Relaxed crystal structures

CsPbI3 (P4/mbm), relaxed in r2SCAN+rVV10:
{"group": "P4/mbm", "cell": {"a": 8.637, "c": 6.401}, "sites": [["Pb", "2a", 0, 0, 0], ["Cs", "2c", 0, 0.5, 0.5], ["I", "2b", 0, 0, 0.5], ["I", "4g", 0.1813, 0.6813, 0]]}

PbIF (R-3m), relaxed in r2SCAN+rVV10:
{"group": "R-3m", "cell": {"a": 4.295, "c": 32.428}, "sites": [["Pb", "6c", 0, 0, 0.3852], ["F", "6c", 0, 0, 0.3061], ["I", "6c", 0, 0, 0.1143]]}

Pb2SI2 (P-4m2), relaxed in r2SCAN+rVV10:
{"group": "P-4m2", "cell": {"a": 4.277, "c": 9.48}, "sites": [["S", "1a", 0, 0, 0], ["Pb", "2g", 0, 0.5, 0.1987], ["I", "2g", 0, 0.5, 0.6496]]}

Pb2CdI6 (P-3m1), relaxed in r2SCAN+rVV10:
{"group": "P-3m1", "cell": {"a": 4.426, "c": 21.161}, "sites": [["Cd", "1a", 0, 0, 0], ["Pb", "2c", 0, 0, 0.3288], ["I", "2d", "1/3", "2/3", 0.0776], ["I", "2d", "1/3", "2/3", 0.7636], ["I", "2d", "1/3", "2/3", 0.4212]]}

PbIF (I4/mmm), relaxed in r2SCAN+rVV10:
{"group": "I4/mmm", "cell": {"a": 4.171, "c": 20.618}, "sites": [["F", "4d", 0, 0.5, 0.25], ["Pb", "4e", 0, 0, 0.3203], ["I", "4e", 0, 0, 0.102]]}
